Relaxed structures from a DFT study of gaseous CH2F; name: fluoromethyl radical

They can include metastable forms and fragments. An ion may have rearranged or come apart. Learned potentials proposed many of the starting structures.

The neutral form of CH2F (1 C, 1 F and 2 H atoms, doublet), relaxed in ωB97X-D3(BJ):
4
pbc="F F F"
C -0.061 0.018 -0.14
H 0.588 -0.649 -0.693
H -0.026 1.099 -0.195
F -0.5 -0.468 1.028

The cation of CH2F (1 C, 1 F and 2 H atoms, charge +1, singlet), relaxed in ωB97X-D3(BJ):
4
pbc="F F F"
C 0.025 0.026 -0.046
H 0.645 -0.608 -0.693
H -0.163 1.098 -0.185
F -0.507 -0.515 0.924

The anion of CH2F (1 C, 1 F and 2 H atoms, charge -1, singlet), relaxed in ωB97X-D3(BJ):
4
pbc="F F F"
C 0.387 0.109 0.113
H 0.442 -0.589 -0.753
H -0.137 1.001 -0.299
F -0.693 -0.521 0.94
